Relaxed structures from a DFT study of F at the asymmetric 52.2° grain boundary (3 -4 0)/(2 -11 10) (Σ75) in bcc Mo

They can include metastable forms and reference structures, such as a clean host or a free molecule. Learned potentials proposed many of the starting structures, and made any amorphous part.

A form of the boundary (F4Mo294), relaxed in r2SCAN:
298
Lattice="9.4523 0 -0.0027 -3.1508 15.7539 0.0147 3.6964 0.3956 31.534" pbc="T T T"
Mo 0.027 5.681 0.295
Mo 3.174 5.683 0.297
Mo 6.323 5.684 0.301
Mo 1.608 3.474 0.602
Mo 4.758 3.48 0.606
Mo 7.909 3.476 0.609
Mo 0.01 1.258 0.923
Mo 3.16 1.258 0.921
Mo 6.315 1.254 0.929
Mo -1.599 14.807 1.266
Mo 1.558 14.802 1.266
Mo 4.707 14.806 1.273
Mo -0.039 12.611 1.588
Mo 3.112 12.605 1.602
Mo 6.26 12.61 1.592
Mo -1.607 10.395 1.909
Mo 1.543 10.384 1.912
Mo 4.691 10.394 1.921
Mo 0.004 8.178 2.216
Mo 3.159 8.179 2.236
Mo 6.296 8.185 2.236
Mo 1.619 5.996 2.532
Mo 4.762 5.995 2.541
Mo 7.912 6 2.526
Mo 0.055 3.808 2.792
Mo 3.2 3.807 2.793
Mo 6.355 3.809 2.787
Mo 1.593 1.56 3.099
Mo 4.759 1.558 3.073
Mo 7.906 1.559 3.099
Mo -0.051 15.109 3.477
Mo 3.108 15.103 3.502
Mo 6.245 15.108 3.503
Mo 1.501 12.943 3.79
Mo -1.65 12.961 3.793
Mo 4.646 12.975 3.816
Mo -0.067 10.747 4.066
Mo 3.08 10.721 4.096
Mo 6.232 10.738 4.073
Mo 7.86 8.496 4.435
Mo 1.606 8.472 4.456
Mo 4.74 8.483 4.491
Mo 0.084 6.257 4.766
Mo 3.228 6.265 4.839
Mo 6.363 6.284 4.792
Mo 1.69 4.099 5.011
Mo 4.842 4.063 4.977
Mo 7.993 4.101 4.972
Mo 3.259 1.879 5.151
Mo 6.404 1.887 5.163
Mo 9.531 1.89 5.188
Mo 1.407 15.416 5.712
Mo -1.784 15.379 5.815
Mo 4.53 15.407 5.963
Mo -0.188 13.336 6.093
Mo 2.918 13.298 6.116
Mo 6.071 13.265 6.088
Mo 1.419 11.074 6.207
Mo 4.556 11.077 6.186
Mo 7.728 11.124 6.199
Mo -0.008 8.764 6.445
Mo 6.383 8.911 6.579
Mo 3.166 8.853 6.669
Mo 4.785 6.301 7.05
Mo 8.054 6.455 6.998
Mo 1.858 1.867 7.199
Mo 5.086 1.907 7.248
Mo 3.375 4.153 7.225
Mo 6.556 4.303 7.192
Mo 1.73 6.623 7.199
Mo 8.229 2.185 7.318
Mo 0.299 4.408 7.271
F 4.859 8.107 8.134
Mo 1.432 9.444 8.441
F 7.305 7.885 8.451
Mo 8.31 10.259 8.496
Mo 5.717 11.08 8.459
Mo 3.07 11.65 8.477
Mo 0.415 12.377 8.49
Mo 7.278 13.212 8.484
Mo 4.572 13.923 8.556
Mo 1.951 14.676 8.574
Mo -0.676 15.412 8.727
Mo 9.256 0.305 8.921
Mo 6.559 1.026 9.193
Mo 3.8 1.917 9.383
Mo 1.201 2.709 9.428
Mo 5.369 4.122 9.521
Mo 8.024 3.372 9.55
Mo 2.763 4.946 9.625
Mo 0.123 5.587 9.709
Mo 6.993 6.216 9.822
Mo 4.364 7.059 10.035
Mo 1.821 7.723 10.188
Mo 8.707 8.47 10.333
Mo 6.064 9.273 10.438
Mo 3.495 9.996 10.476
Mo 0.879 10.753 10.653
Mo 7.712 11.491 10.688
Mo 5.079 12.239 10.734
Mo 2.443 12.95 10.782
Mo -0.184 13.695 10.851
Mo 6.631 14.409 10.951
Mo 3.978 15.106 11.083
Mo 1.326 15.839 11.22
Mo 1.82 0.824 11.328
Mo 8.648 1.546 11.446
Mo 5.991 2.288 11.58
Mo 3.366 3.053 11.688
Mo 0.737 3.782 11.775
Mo 7.543 4.497 11.869
Mo 4.933 5.252 11.962
Mo 2.313 5.967 12.101
Mo 9.147 6.695 12.199
Mo 6.538 7.436 12.311
Mo 3.93 8.17 12.419
Mo 1.329 8.928 12.565
Mo 8.175 9.655 12.653
Mo 5.567 10.405 12.73
Mo 2.958 11.149 12.844
Mo 0.32 11.901 12.948
Mo 7.147 12.631 13.033
Mo 4.513 13.352 13.12
Mo 1.878 14.086 13.221
Mo -0.76 14.821 13.322
Mo 6.049 15.541 13.432
Mo 6.571 0.521 13.548
Mo 3.923 1.253 13.655
Mo 1.287 1.982 13.762
Mo 8.111 2.719 13.87
Mo 5.482 3.455 13.982
Mo 2.856 4.191 14.082
Mo 9.674 4.923 14.189
Mo 7.055 5.662 14.284
Mo 4.443 6.4 14.399
Mo 1.83 7.132 14.515
Mo 8.662 7.874 14.618
Mo 6.047 8.618 14.722
Mo 3.442 9.363 14.83
Mo 0.822 10.1 14.94
Mo 7.645 10.839 15.046
Mo 5.023 11.579 15.148
Mo 2.403 12.312 15.246
Mo -0.224 13.043 15.352
Mo 6.6 13.779 15.448
Mo 3.965 14.507 15.556
Mo 1.328 15.236 15.66
Mo 11.296 0.212 15.765
Mo 8.661 0.941 15.875
Mo 6.024 1.671 15.978
Mo 3.389 2.399 16.087
Mo 10.213 3.135 16.183
Mo 7.586 3.865 16.289
Mo 4.965 4.598 16.386
Mo 2.344 5.338 16.489
Mo 9.167 6.077 16.595
Mo 6.547 6.814 16.705
Mo 3.942 7.559 16.813
Mo 1.327 8.303 16.916
Mo 8.159 9.045 17.02
Mo 5.546 9.777 17.136
Mo 2.934 10.515 17.251
Mo 0.315 11.254 17.346
Mo 7.133 11.986 17.453
Mo 4.506 12.722 17.552
Mo 1.878 13.458 17.665
Mo 8.701 14.195 17.773
Mo 6.066 14.924 17.879
Mo 3.418 15.656 17.987
Mo 3.94 0.636 18.102
Mo 10.749 1.356 18.213
Mo 8.11 2.091 18.314
Mo 5.476 2.825 18.415
Mo 2.842 3.546 18.502
Mo 9.669 4.276 18.586
Mo 7.031 5.028 18.691
Mo 4.422 5.772 18.804
Mo 1.814 6.522 18.881
Mo 8.66 7.249 18.97
Mo 6.059 8.007 19.116
Mo 3.451 8.741 19.224
Mo 0.842 9.482 19.336
Mo 7.676 10.21 19.434
Mo 5.056 10.925 19.573
Mo 2.446 11.68 19.665
Mo 9.252 12.395 19.76
Mo 6.622 13.124 19.847
Mo 3.998 13.889 19.955
Mo 1.341 14.631 20.089
Mo 8.169 15.353 20.207
Mo 8.663 0.338 20.315
Mo 6.011 1.071 20.451
Mo 3.358 1.768 20.584
Mo 10.173 2.482 20.684
Mo 7.546 3.227 20.752
Mo 4.91 3.938 20.801
Mo 2.277 4.686 20.847
Mo 9.11 5.425 20.882
Mo 6.494 6.181 21.059
Mo 3.925 6.904 21.096
Mo 1.282 7.707 21.202
Mo 8.168 8.454 21.347
Mo 5.625 9.118 21.499
Mo 2.996 9.962 21.712
Mo 9.866 10.59 21.825
Mo 7.226 11.231 21.91
Mo 4.62 12.055 22.014
Mo 1.965 12.805 21.984
Mo 8.788 13.468 22.107
Mo 6.189 14.26 22.152
Mo 3.43 15.151 22.342
Mo 0.733 15.872 22.613
Mo 10.665 0.765 22.808
Mo 8.038 1.501 22.96
Mo 5.417 2.254 22.979
Mo 9.574 3.8 23.045
Mo 1.679 5.918 23.039
Mo 2.71 2.965 23.051
Mo 6.918 4.527 23.058
Mo 4.272 5.097 23.075
Mo 8.557 6.733 23.094
F 2.684 8.292 23.083
F 5.13 8.07 23.401
Mo 1.76 13.992 24.217
Mo 8.259 9.554 24.336
Mo 9.69 11.769 24.264
Mo 3.433 11.874 24.343
Mo 6.614 12.024 24.31
Mo 4.903 14.27 24.287
Mo 8.131 14.31 24.335
Mo 1.935 9.723 24.536
Mo 5.204 9.876 24.485
Mo 6.823 7.324 24.866
Mo 3.606 7.266 24.956
Mo 9.997 7.413 25.09
Mo 2.261 5.053 25.336
Mo 5.433 5.1 25.348
Mo 8.57 5.103 25.328
Mo 10.177 2.841 25.442
Mo 3.918 2.912 25.446
Mo 7.071 2.879 25.419
Mo 5.459 0.77 25.572
Mo 11.773 0.798 25.72
Mo 8.582 0.761 25.823
Mo 0.458 14.287 26.347
Mo 3.585 14.29 26.371
Mo 6.73 14.298 26.384
Mo 8.299 12.078 26.524
Mo 1.996 12.076 26.563
Mo 5.146 12.114 26.558
Mo 3.625 9.893 26.743
Mo 6.761 9.912 26.695
Mo 9.905 9.92 26.769
Mo 5.249 7.694 27.044
Mo 2.128 7.681 27.1
Mo 8.383 7.705 27.079
Mo 6.909 5.456 27.438
Mo 3.756 5.439 27.462
Mo 10.056 5.43 27.468
Mo 5.343 3.202 27.719
Mo 8.488 3.234 27.745
Mo 11.638 3.216 27.742
Mo 3.744 1.069 28.032
Mo 6.881 1.074 28.032
Mo 10.04 1.068 28.057
Mo 2.082 14.618 28.435
Mo 8.396 14.617 28.436
Mo 5.23 14.619 28.462
Mo 3.634 12.368 28.748
Mo 6.789 12.37 28.742
Mo 9.934 12.369 28.743
Mo 2.077 10.177 29.008
Mo 5.227 10.182 28.994
Mo 8.37 10.181 29.002
Mo 3.693 7.992 29.299
Mo 6.83 7.998 29.299
Mo 9.985 7.999 29.318
Mo 5.298 5.783 29.614
Mo 8.446 5.793 29.622
Mo 11.596 5.782 29.626
Mo 3.729 3.567 29.943
Mo 6.877 3.572 29.933
Mo 10.028 3.566 29.947
Mo 5.282 1.371 30.261
Mo 8.431 1.375 30.269
Mo 11.588 1.37 30.269
Mo 3.674 14.923 30.605
Mo 6.829 14.919 30.614
Mo 9.978 14.92 30.612
Mo 2.08 12.701 30.926
Mo 5.231 12.697 30.929
Mo 8.381 12.703 30.932
Mo 3.666 10.493 31.233
Mo 6.815 10.494 31.237
Mo 9.962 10.496 31.24
Mo 2.121 8.272 31.534
Mo 5.265 8.301 31.533
Mo 8.421 8.272 31.536

A form of the boundary (F4Mo294), relaxed in r2SCAN:
298
Lattice="9.4523 0 -0.0049 -3.1508 15.7539 0.0087 3.707 0.4104 31.5332" pbc="T T T"
Mo 1.561 7.892 0
Mo 4.724 7.876 0.001
Mo 0.027 5.681 0.295
Mo 3.174 5.683 0.297
Mo 6.323 5.684 0.302
Mo 1.608 3.474 0.602
Mo 4.758 3.48 0.606
Mo 7.909 3.475 0.609
Mo 0.01 1.257 0.923
Mo 3.16 1.258 0.921
Mo 6.315 1.254 0.929
Mo -1.599 14.807 1.266
Mo 1.558 14.802 1.266
Mo 4.707 14.806 1.273
Mo -0.039 12.611 1.588
Mo 3.112 12.605 1.602
Mo 6.26 12.61 1.592
Mo -1.607 10.395 1.909
Mo 1.543 10.383 1.912
Mo 4.691 10.394 1.921
Mo 0.004 8.177 2.216
Mo 3.159 8.179 2.236
Mo 6.296 8.185 2.236
Mo 1.619 5.996 2.533
Mo 4.762 5.995 2.541
Mo 7.912 6 2.526
Mo 0.055 3.808 2.792
Mo 3.2 3.806 2.792
Mo 6.355 3.809 2.787
Mo 1.593 1.56 3.099
Mo 4.759 1.558 3.072
Mo 7.906 1.558 3.1
Mo -0.051 15.109 3.477
Mo 3.108 15.103 3.502
Mo 6.244 15.109 3.504
Mo 1.501 12.943 3.789
Mo -1.65 12.961 3.793
Mo 4.645 12.975 3.816
Mo -0.067 10.746 4.066
Mo 3.08 10.721 4.097
Mo 6.233 10.738 4.073
Mo 7.861 8.495 4.435
Mo 1.606 8.472 4.456
Mo 4.74 8.483 4.491
Mo 0.084 6.256 4.766
Mo 3.228 6.265 4.839
Mo 6.364 6.283 4.792
Mo 1.69 4.099 5.01
Mo 4.843 4.063 4.977
Mo 7.993 4.101 4.972
Mo 3.259 1.879 5.15
Mo 6.403 1.886 5.163
Mo 9.531 1.89 5.189
Mo 1.406 15.415 5.711
Mo -1.785 15.379 5.816
Mo 4.529 15.407 5.966
Mo -0.188 13.336 6.093
Mo 2.918 13.298 6.116
Mo 6.07 13.265 6.089
Mo 1.419 11.073 6.206
Mo 4.556 11.077 6.186
Mo 7.728 11.124 6.198
Mo -0.008 8.763 6.445
Mo 6.384 8.91 6.58
Mo 3.167 8.853 6.669
Mo 8.054 6.453 6.999
Mo 4.785 6.299 7.05
Mo 1.859 1.866 7.199
Mo 5.085 1.905 7.247
Mo 3.375 4.152 7.225
Mo 6.555 4.3 7.191
Mo 1.73 6.622 7.199
Mo 8.228 2.182 7.319
Mo 0.298 4.407 7.271
F 4.855 8.107 8.133
F 7.3 7.884 8.448
Mo 1.432 9.444 8.44
Mo 8.312 10.26 8.496
Mo 5.717 11.08 8.459
Mo 3.071 11.651 8.477
Mo 0.416 12.377 8.49
Mo 7.279 13.213 8.484
Mo 4.573 13.923 8.556
Mo 1.953 14.677 8.573
Mo -0.674 15.412 8.727
Mo 9.257 0.305 8.921
Mo 6.56 1.028 9.192
Mo 3.801 1.918 9.383
Mo 1.203 2.709 9.428
Mo 8.026 3.374 9.55
Mo 5.37 4.123 9.52
Mo 2.765 4.947 9.625
Mo 0.125 5.589 9.71
Mo 6.995 6.216 9.823
Mo 4.366 7.06 10.037
Mo 1.823 7.725 10.189
Mo 8.709 8.471 10.333
Mo 6.065 9.274 10.438
Mo 3.497 9.997 10.476
Mo 0.88 10.753 10.653
Mo 7.713 11.492 10.688
Mo 5.08 12.239 10.734
Mo 2.444 12.951 10.782
Mo -0.183 13.696 10.851
Mo 6.632 14.41 10.951
Mo 3.98 15.107 11.083
Mo 1.328 15.84 11.22
Mo 1.822 0.825 11.328
Mo 8.65 1.547 11.445
Mo 5.993 2.289 11.58
Mo 3.368 3.054 11.688
Mo 0.738 3.783 11.775
Mo 7.545 4.498 11.869
Mo 4.935 5.252 11.963
Mo 2.315 5.967 12.102
Mo 9.149 6.696 12.2
Mo 6.54 7.437 12.311
Mo 3.932 8.171 12.419
Mo 1.33 8.928 12.565
Mo 8.177 9.656 12.653
Mo 5.569 10.405 12.73
Mo 2.96 11.15 12.844
Mo 0.321 11.902 12.948
Mo 7.149 12.632 13.033
Mo 4.515 13.353 13.12
Mo 1.88 14.086 13.221
Mo -0.758 14.822 13.322
Mo 6.051 15.541 13.432
Mo 6.573 0.522 13.547
Mo 3.925 1.254 13.655
Mo 1.289 1.983 13.762
Mo 8.112 2.719 13.87
Mo 5.484 3.456 13.983
Mo 2.857 4.191 14.082
Mo 9.675 4.923 14.189
Mo 7.056 5.663 14.284
Mo 4.444 6.401 14.399
Mo 1.832 7.133 14.515
Mo 8.663 7.874 14.619
Mo 6.048 8.619 14.722
Mo 3.444 9.364 14.83
Mo 0.824 10.101 14.94
Mo 7.647 10.84 15.046
Mo 5.025 11.58 15.148
Mo 2.404 12.313 15.246
Mo -0.222 13.043 15.352
Mo 6.602 13.779 15.448
Mo 3.966 14.507 15.556
Mo 1.33 15.237 15.66
Mo 11.298 0.212 15.763
Mo 8.662 0.942 15.875
Mo 6.026 1.671 15.979
Mo 3.39 2.399 16.087
Mo 10.214 3.135 16.183
Mo 7.588 3.866 16.289
Mo 4.967 4.598 16.387
Mo 2.345 5.338 16.489
Mo 9.168 6.078 16.595
Mo 6.548 6.815 16.705
Mo 3.944 7.56 16.813
Mo 1.329 8.304 16.916
Mo 8.16 9.046 17.02
Mo 5.548 9.778 17.136
Mo 2.935 10.516 17.25
Mo 0.317 11.255 17.346
Mo 7.135 11.987 17.453
Mo 4.508 12.723 17.552
Mo 1.88 13.459 17.665
Mo 8.703 14.196 17.773
Mo 6.067 14.925 17.88
Mo 3.419 15.657 17.988
Mo 3.941 0.637 18.103
Mo 10.75 1.357 18.213
Mo 8.112 2.092 18.314
Mo 5.477 2.826 18.415
Mo 2.843 3.547 18.502
Mo 9.671 4.276 18.587
Mo 7.032 5.029 18.691
Mo 4.423 5.773 18.804
Mo 1.815 6.522 18.882
Mo 8.662 7.25 18.97
Mo 6.06 8.008 19.115
Mo 3.452 8.742 19.224
Mo 0.843 9.483 19.335
Mo 7.677 10.211 19.433
Mo 5.057 10.926 19.572
Mo 2.447 11.681 19.666
Mo 9.254 12.396 19.76
Mo 6.624 13.125 19.847
Mo 3.999 13.89 19.955
Mo 1.342 14.632 20.09
Mo 8.17 15.354 20.207
Mo 8.664 0.339 20.315
Mo 6.012 1.072 20.452
Mo 3.36 1.769 20.583
Mo 10.175 2.483 20.684
Mo 7.548 3.227 20.753
Mo 4.912 3.939 20.801
Mo 2.279 4.687 20.847
Mo 9.112 5.425 20.882
Mo 6.495 6.182 21.059
Mo 3.927 6.905 21.097
Mo 1.283 7.708 21.202
Mo 8.169 8.454 21.346
Mo 5.626 9.119 21.498
Mo 2.997 9.962 21.712
Mo 9.867 10.589 21.825
Mo 7.227 11.232 21.91
Mo 4.621 12.056 22.015
Mo 1.966 12.805 21.985
Mo 8.789 13.469 22.107
Mo 6.191 14.261 22.152
Mo 3.432 15.151 22.343
Mo 0.735 15.874 22.614
Mo 10.666 0.766 22.808
Mo 8.039 1.501 22.961
Mo 5.418 2.255 22.979
Mo 9.576 3.801 23.045
Mo 1.68 5.919 23.039
Mo 2.712 2.966 23.051
Mo 6.921 4.528 23.058
Mo 4.274 5.098 23.076
Mo 8.56 6.735 23.095
F 2.692 8.294 23.087
F 5.137 8.071 23.402
Mo 1.764 13.996 24.216
Mo 8.262 9.556 24.336
Mo 9.694 11.772 24.264
Mo 3.437 11.878 24.344
Mo 6.617 12.026 24.31
Mo 4.907 14.273 24.288
Mo 8.133 14.313 24.336
Mo 1.938 9.726 24.536
Mo 5.207 9.879 24.485
Mo 6.825 7.326 24.866
Mo 3.608 7.268 24.955
Mo 10 7.416 25.09
Mo 2.264 5.055 25.336
Mo 5.435 5.102 25.349
Mo 8.573 5.105 25.329
Mo 10.18 2.843 25.442
Mo 3.922 2.914 25.446
Mo 7.074 2.88 25.419
Mo 5.463 0.772 25.568
Mo 11.777 0.799 25.719
Mo 8.586 0.764 25.824
Mo 0.461 14.289 26.346
Mo 3.589 14.292 26.372
Mo 6.733 14.299 26.385
Mo 8.302 12.08 26.525
Mo 1.999 12.078 26.563
Mo 5.149 12.115 26.558
Mo 3.628 9.895 26.743
Mo 6.764 9.913 26.696
Mo 9.908 9.922 26.769
Mo 5.251 7.695 27.044
Mo 2.131 7.683 27.1
Mo 8.386 7.707 27.079
Mo 6.912 5.458 27.438
Mo 3.759 5.441 27.462
Mo 10.059 5.432 27.468
Mo 5.346 3.204 27.719
Mo 8.491 3.236 27.746
Mo 11.642 3.217 27.742
Mo 3.748 1.07 28.031
Mo 6.884 1.076 28.033
Mo 10.043 1.07 28.058
Mo 2.086 14.62 28.435
Mo 8.399 14.618 28.436
Mo 5.233 14.62 28.463
Mo 3.637 12.37 28.748
Mo 6.792 12.372 28.743
Mo 9.937 12.371 28.743
Mo 2.08 10.179 29.009
Mo 5.23 10.183 28.994
Mo 8.373 10.182 29.002
Mo 3.696 7.993 29.299
Mo 6.833 8 29.299
Mo 9.988 8.001 29.319
Mo 5.301 5.785 29.614
Mo 8.449 5.795 29.623
Mo 11.599 5.783 29.626
Mo 3.732 3.568 29.943
Mo 6.88 3.574 29.933
Mo 10.031 3.568 29.947
Mo 5.285 1.372 30.262
Mo 8.434 1.376 30.269
Mo 11.591 1.371 30.269
Mo 3.677 14.925 30.606
Mo 6.832 14.92 30.614
Mo 9.982 14.921 30.612
Mo 2.083 12.703 30.926
Mo 5.234 12.698 30.929
Mo 8.384 12.705 30.933
Mo 3.669 10.494 31.233
Mo 6.818 10.496 31.238
Mo 9.965 10.498 31.24
Mo 2.132 8.287 31.533

A form of the boundary (F4Mo294), relaxed in r2SCAN:
298
Lattice="9.4523 0 0.0024 -3.1508 15.7539 -0.0096 3.9293 0.5362 31.6367" pbc="T T T"
Mo -1.575 7.877 0
Mo 1.58 7.876 -0.006
Mo 4.721 7.878 -0.001
Mo 0.025 5.67 0.301
Mo 3.179 5.669 0.296
Mo 6.331 5.672 0.313
Mo 1.614 3.461 0.609
Mo 4.763 3.466 0.611
Mo 7.914 3.46 0.607
Mo 0.017 1.25 0.926
Mo 6.321 1.246 0.934
Mo 3.165 1.251 0.929
Mo -1.599 14.812 1.276
Mo 1.558 14.804 1.275
Mo 4.708 14.809 1.287
Mo -0.045 12.62 1.595
Mo 3.107 12.627 1.6
Mo 6.254 12.618 1.601
Mo -1.618 10.413 1.907
Mo 1.532 10.406 1.891
Mo 4.684 10.41 1.906
Mo -0.011 8.192 2.192
Mo 3.152 8.174 2.208
Mo 6.303 8.194 2.205
Mo 1.613 5.979 2.524
Mo 4.77 5.979 2.525
Mo 7.916 5.985 2.512
Mo 0.065 3.786 2.794
Mo 3.21 3.797 2.802
Mo 6.362 3.785 2.789
Mo 1.609 1.553 3.117
Mo 4.772 1.557 3.088
Mo 7.924 1.564 3.115
Mo -0.046 15.11 3.506
Mo 3.109 15.1 3.529
Mo 6.249 15.108 3.53
Mo 1.491 12.941 3.817
Mo -1.658 12.968 3.817
Mo 4.64 12.969 3.841
Mo -0.09 10.743 4.074
Mo 6.219 10.74 4.086
Mo 3.065 10.751 4.063
Mo 1.537 8.477 4.355
Mo 4.764 8.47 4.395
Mo 7.857 8.47 4.409
Mo 0.115 6.256 4.703
Mo 6.375 6.259 4.744
Mo 3.252 6.238 4.813
Mo 1.707 4.107 5.037
Mo 4.867 4.09 5.011
Mo 8.009 4.131 4.996
Mo 3.296 1.89 5.169
Mo 6.435 1.876 5.178
Mo 9.573 1.892 5.208
Mo 1.419 15.406 5.746
Mo -1.78 15.374 5.865
Mo 4.548 15.395 5.993
Mo 6.065 13.233 6.116
Mo -0.197 13.306 6.111
Mo 1.349 11.03 6.235
Mo 4.548 11.026 6.213
Mo 7.693 11.077 6.208
Mo 2.92 13.268 6.16
Mo 3.067 8.785 6.33
Mo -0.058 8.713 6.44
Mo 6.331 8.769 6.57
Mo 1.939 1.882 7.227
Mo 6.59 4.216 7.185
Mo 4.938 6.377 7.186
Mo 1.976 6.586 7.161
Mo 5.157 1.94 7.272
Mo 8.314 2.202 7.35
Mo 3.431 4.192 7.273
Mo 0.325 4.343 7.256
F -0.112 6.412 7.797
F 6.973 7.058 7.818
Mo 4.252 8.859 8.414
Mo 1.569 9.482 8.454
Mo 8.427 10.211 8.479
Mo 5.828 11.069 8.471
Mo 3.139 11.726 8.515
Mo 0.524 12.427 8.524
Mo 7.379 13.258 8.5
Mo 4.68 13.953 8.599
Mo 2.04 14.732 8.611
Mo -0.576 15.437 8.756
Mo 9.36 0.346 8.969
Mo 6.665 1.079 9.235
Mo 3.907 1.971 9.42
Mo 1.298 2.781 9.444
Mo 8.131 3.469 9.577
Mo 5.487 4.174 9.561
Mo 2.887 4.964 9.71
Mo 0.298 5.687 9.826
Mo 7.099 6.383 9.911
Mo 4.567 7.04 10.154
Mo 1.987 7.797 10.255
Mo 8.814 8.536 10.364
Mo 6.251 9.294 10.444
Mo 3.619 10.067 10.613
Mo 1.001 10.78 10.665
Mo 7.831 11.521 10.701
Mo 5.203 12.274 10.764
Mo 2.552 12.997 10.825
Mo -0.07 13.728 10.883
Mo 6.749 14.452 10.985
Mo 4.091 15.149 11.119
Mo 1.437 15.885 11.255
Mo 1.935 0.863 11.361
Mo 8.765 1.595 11.482
Mo 6.12 2.334 11.617
Mo 3.48 3.089 11.732
Mo 0.851 3.818 11.825
Mo 7.669 4.562 11.908
Mo 5.065 5.271 12.04
Mo 2.443 6.012 12.172
Mo 9.29 6.74 12.25
Mo 6.68 7.48 12.358
Mo 4.076 8.237 12.522
Mo 1.459 8.981 12.626
Mo 8.311 9.715 12.706
Mo 5.709 10.463 12.801
Mo 3.073 11.217 12.907
Mo 0.44 11.955 12.988
Mo 7.267 12.679 13.066
Mo 4.634 13.407 13.164
Mo 1.996 14.142 13.263
Mo -0.643 14.866 13.36
Mo 6.17 15.591 13.471
Mo 6.687 0.569 13.59
Mo 4.042 1.299 13.699
Mo 1.408 2.025 13.806
Mo 8.234 2.759 13.919
Mo 5.606 3.498 14.025
Mo 2.971 4.231 14.139
Mo 9.796 4.963 14.239
Mo 7.186 5.704 14.341
Mo 4.574 6.444 14.461
Mo 1.95 7.183 14.57
Mo 8.785 7.924 14.671
Mo 6.184 8.672 14.78
Mo 3.566 9.415 14.89
Mo 0.945 10.153 14.994
Mo 7.777 10.892 15.1
Mo 5.156 11.632 15.197
Mo 2.53 12.366 15.296
Mo -0.1 13.096 15.394
Mo 6.724 13.829 15.498
Mo 4.092 14.559 15.603
Mo 1.452 15.284 15.712
Mo -1.182 16.013 15.808
Mo 8.779 1.006 15.917
Mo 6.139 1.731 16.026
Mo 3.507 2.461 16.131
Mo 10.331 3.194 16.236
Mo 7.701 3.924 16.333
Mo 5.075 4.658 16.432
Mo 2.453 5.398 16.53
Mo 9.286 6.137 16.635
Mo 6.665 6.876 16.739
Mo 4.047 7.618 16.849
Mo 1.446 8.366 16.958
Mo 8.281 9.108 17.059
Mo 5.657 9.846 17.169
Mo 3.045 10.586 17.289
Mo 0.434 11.328 17.39
Mo 7.259 12.059 17.491
Mo 4.624 12.792 17.604
Mo 1.997 13.532 17.71
Mo 8.823 14.265 17.823
Mo 6.189 14.991 17.931
Mo 3.544 15.721 18.039
Mo 4.061 0.699 18.158
Mo 10.873 1.424 18.269
Mo 8.235 2.148 18.366
Mo 5.597 2.884 18.465
Mo 2.963 3.611 18.564
Mo 9.79 4.335 18.642
Mo 7.158 5.073 18.723
Mo 4.521 5.827 18.828
Mo 1.92 6.575 18.923
Mo 8.772 7.309 19.004
Mo 6.155 8.053 19.107
Mo 3.551 8.81 19.272
Mo 0.941 9.55 19.379
Mo 7.788 10.278 19.457
Mo 5.165 11.019 19.59
Mo 2.562 11.729 19.722
Mo 9.38 12.472 19.805
Mo 6.751 13.201 19.897
Mo 4.111 13.956 20.012
Mo 1.466 14.695 20.147
Mo 8.295 15.427 20.268
Mo 8.793 0.405 20.375
Mo 6.14 1.141 20.51
Mo 3.482 1.838 20.645
Mo 10.301 2.562 20.746
Mo 7.679 3.293 20.804
Mo 5.028 4.016 20.866
Mo 2.4 4.769 20.928
Mo 9.23 5.511 20.965
Mo 6.612 6.223 21.016
Mo 3.98 6.996 21.185
Mo 1.416 7.754 21.265
Mo 8.243 8.493 21.375
Mo 5.663 9.25 21.476
Mo 3.132 9.907 21.719
Mo 9.933 10.603 21.804
Mo 7.343 11.326 21.92
Mo 4.743 12.116 22.068
Mo 2.099 12.822 22.052
Mo 8.933 13.509 22.186
Mo 6.324 14.319 22.21
Mo 3.566 15.211 22.395
Mo 0.871 15.944 22.66
Mo 10.807 0.853 22.874
Mo 8.19 1.558 23.018
Mo 5.551 2.337 23.031
Mo 2.852 3.032 23.129
Mo 9.706 3.863 23.105
Mo 7.091 4.564 23.114
Mo 4.403 5.221 23.159
Mo 1.804 6.079 23.15
Mo 8.661 6.808 23.176
Mo 5.979 7.431 23.216
F 3.258 9.232 23.811
F 10.343 9.878 23.832
Mo 1.917 14.088 24.28
Mo 5.293 9.913 24.443
Mo 9.906 11.947 24.374
Mo 3.64 12.074 24.444
Mo 6.8 12.098 24.357
Mo 5.074 14.35 24.357
Mo 8.292 14.408 24.402
Mo 8.254 9.704 24.468
Mo 3.9 7.521 25.059
Mo 10.289 7.577 25.19
Mo 7.164 7.505 25.299
Mo 2.538 5.213 25.422
Mo 5.683 5.264 25.416
Mo 8.882 5.26 25.394
Mo 7.311 3.022 25.469
Mo 10.428 2.984 25.519
Mo 4.166 3.057 25.513
Mo 5.683 0.895 25.636
Mo 12.011 0.916 25.764
Mo 8.812 0.884 25.884
Mo 0.658 14.398 26.422
Mo 3.795 14.414 26.451
Mo 6.935 14.4 26.461
Mo 2.222 12.159 26.634
Mo 5.364 12.2 26.619
Mo 8.524 12.183 26.593
Mo 6.979 10.052 26.817
Mo 3.856 10.031 26.885
Mo 10.116 10.034 26.926
Mo 2.373 7.82 27.221
Mo 5.466 7.82 27.234
Mo 8.694 7.813 27.275
Mo 4.012 5.55 27.543
Mo 7.166 5.539 27.566
Mo 10.321 5.547 27.555
Mo 5.591 3.321 27.789
Mo 8.74 3.349 27.813
Mo 11.889 3.322 27.812
Mo 3.982 1.182 28.1
Mo 7.122 1.19 28.1
Mo 10.277 1.18 28.123
Mo 2.307 14.726 28.515
Mo 5.459 14.733 28.541
Mo 8.622 14.737 28.512
Mo 3.869 12.506 28.84
Mo 7.021 12.493 28.828
Mo 10.166 12.504 28.835
Mo 2.315 10.305 29.118
Mo 5.461 10.311 29.104
Mo 8.618 10.311 29.105
Mo 3.928 8.096 29.424
Mo 7.079 8.116 29.421
Mo 10.242 8.098 29.437
Mo 5.547 5.88 29.724
Mo 8.699 5.884 29.739
Mo 11.849 5.877 29.722
Mo 3.976 3.672 30.029
Mo 7.124 3.663 30.03
Mo 10.276 3.67 30.034
Mo 5.523 1.481 30.343
Mo 8.673 1.486 30.355
Mo 11.83 1.478 30.354
Mo 3.91 15.044 30.695
Mo 7.066 15.039 30.7
Mo 10.214 15.04 30.704
Mo 2.317 12.83 31.022
Mo 5.468 12.824 31.019
Mo 8.617 12.829 31.021
Mo 3.9 10.618 31.316
Mo 7.052 10.622 31.333
Mo 10.206 10.62 31.329
